Relaxed structures from a DFT study of these cases:
- bulk wurtzite Al0.67Sc0.33N; ordered alloy with zigzag chains of the rarer cation, stress-free
- bulk rock-salt TiN; stress-free
- a shorted capacitor of wurtzite Al0.67Sc0.33N (0001) between Ti-ended TiN(111) electrodes; 8 cation planes thick, ordered alloy with zigzag chains of the rarer cation, rock-salt TiN strained to fit the film, single domain

They can include metastable forms, forms that only their symmetry keeps from distorting, and reference structures, such as a clean host or a free molecule. Many lattices were held, and may come from another functional. Learned potentials proposed many of the starting structures, and made any amorphous part.

A periodic stack of film and electrode (16 Al, 37 N, 8 Sc and 16 Ti atoms), relaxed in r2SCAN+rVV10 with its third lattice vector free:
77
Lattice="5.6364 0 0 -2.8182 4.9051 0 -1.2536 -2.4082 30.3612" pbc="T T T"
N 2.958 1.842 1.745
N 0.142 3.065 1.75
N -0.144 0 2.072
Sc 1.979 0.001 2.247
Al -0.932 1.692 2.443
Al 1.888 3.213 2.445
N -1.014 1.802 4.298
N 1.804 3.105 4.299
N 2.069 0.002 4.409
Sc -0.024 0.002 4.771
Al 2.848 1.668 4.912
Al 0.03 3.24 4.912
N 2.917 1.772 6.783
N 0.099 3.137 6.783
N -0.121 0.002 6.926
Sc 1.95 0.002 7.344
Al -0.932 1.675 7.382
Al 1.886 3.234 7.383
N -1.007 1.775 9.259
N 1.812 3.133 9.262
N 2.032 0.001 9.484
Sc -0.06 0.002 9.844
Al 2.853 1.691 9.886
Al 0.033 3.215 9.886
N 2.937 1.793 11.757
N 0.115 3.109 11.757
N -0.133 0 11.987
Sc 1.982 -0.001 12.279
Al -0.937 1.692 12.408
Al 1.882 3.21 12.396
N -1.017 1.796 14.289
N 1.801 3.1 14.265
N 2.068 -0.004 14.393
Sc -0.024 -0.014 14.731
Al 2.833 1.663 14.896
Al 0.034 3.243 14.894
N -0.123 -0.018 16.826
N 2.884 1.754 16.788
N 0.087 3.151 16.784
Al -0.93 1.638 17.282
Sc 1.901 -0.007 17.428
Al 1.887 3.259 17.39
N -0.929 1.679 19.148
Ti -0.908 0.026 20.232
Ti -2.327 2.47 20.26
Ti 0.485 2.482 20.257
Ti 1.906 0.032 20.511
N -0.919 -1.597 21.521
N 1.9 -1.614 21.548
N -2.31 0.856 21.549
N 0.479 0.857 21.549
Ti 0.474 -0.792 22.804
Ti 3.326 -0.787 22.81
Ti -0.919 1.674 22.772
Ti 1.902 1.692 22.81
N -0.917 0.038 24.083
N 1.896 0.037 24.084
N -2.327 2.492 24.074
N 0.49 2.489 24.088
Ti -0.911 -1.6 25.379
Ti 1.892 -1.608 25.365
Ti -2.325 0.864 25.361
Ti 0.487 0.852 25.36
N 0.508 -0.785 26.626
N 3.297 -0.777 26.583
N -0.931 1.663 26.625
N 1.899 1.701 26.598
Ti -0.93 0.011 27.794
Ti 1.914 0.107 27.8
Ti 0.481 2.499 27.784
Ti -2.321 2.49 27.861
N 3.288 -0.627 29.442
N 0.459 0.706 29.412
N -2.096 2.493 30.069
Al 1.537 -0.749 30.263
Al -1.289 0.825 30.271
Sc 1.472 2.493 30.281

A periodic stack of film and electrode (16 Al, 37 N, 8 Sc and 16 Ti atoms), relaxed in r2SCAN+rVV10 with its third lattice vector free:
77
Lattice="5.6364 0 0 -2.8182 4.9051 0 1.6136 1.4594 30.1874" pbc="T T T"
N 2.954 1.819 1.644
N 0.131 3.146 1.709
N 2.705 4.908 2.11
Sc -0.849 4.941 2.337
Al 4.714 1.707 2.402
Al 1.9 3.201 2.454
N 4.598 1.828 4.259
N 1.785 3.091 4.289
N -0.756 4.919 4.433
Sc 2.762 4.92 4.776
Al 2.845 1.685 4.94
Al 0.015 3.236 4.928
N 2.911 1.785 6.794
N 0.089 3.135 6.787
N 2.675 4.914 6.902
Al 4.695 1.678 7.414
Al 1.875 3.245 7.409
Sc -0.885 4.913 7.356
N 4.624 1.779 9.282
N 1.804 3.144 9.278
N -0.796 4.914 9.46
Al 2.839 1.691 9.914
Al 0.021 3.233 9.916
Sc 2.761 4.913 9.895
N 2.914 1.787 11.78
N 0.096 3.132 11.781
N 2.684 4.911 12.003
Al 4.687 1.699 12.435
Al 1.869 3.218 12.436
Sc -0.852 4.912 12.386
N 4.601 1.802 14.296
N 1.783 3.11 14.297
N -0.774 4.908 14.495
Sc 2.748 4.909 14.833
Al 2.835 1.69 14.959
Al 0.017 3.221 14.958
N 2.901 1.803 16.833
N 0.083 3.104 16.832
N 2.615 4.908 16.897
Sc -0.922 4.906 17.42
Al 4.683 1.652 17.461
Al 1.865 3.256 17.458
Ti 3.291 2.423 20.03
Ti 0.488 2.463 20.032
Ti 1.932 4.89 19.995
Ti -0.912 4.894 20.193
N 1.899 3.265 21.246
N 4.708 3.242 21.258
N 0.514 5.711 21.258
N 3.298 5.725 21.256
Ti 1.899 1.633 22.5
Ti 4.717 1.624 22.497
Ti 0.495 4.072 22.502
Ti 3.299 4.076 22.503
N 3.31 2.445 23.799
N 6.121 2.443 23.8
N 1.898 4.897 23.796
N 4.715 4.893 23.798
Ti 1.894 3.262 25.073
Ti 4.711 3.258 25.107
Ti 0.489 5.711 25.077
Ti 3.299 5.711 25.085
N 1.898 1.63 26.26
N 4.713 1.617 26.323
N 0.489 4.079 26.31
N 3.294 4.084 26.314
Ti 1.886 4.895 27.536
Ti 3.306 2.449 27.559
Ti 6.127 2.441 27.565
Ti 4.713 4.903 27.574
N 1.992 1.689 28.714
N 0.362 3.994 29.019
N 3.252 4.162 29.119
N 4.742 1.504 29.23
Al 4.571 3.189 29.927
Al 1.651 4.656 30.036
Sc 3.83 6.014 30.15
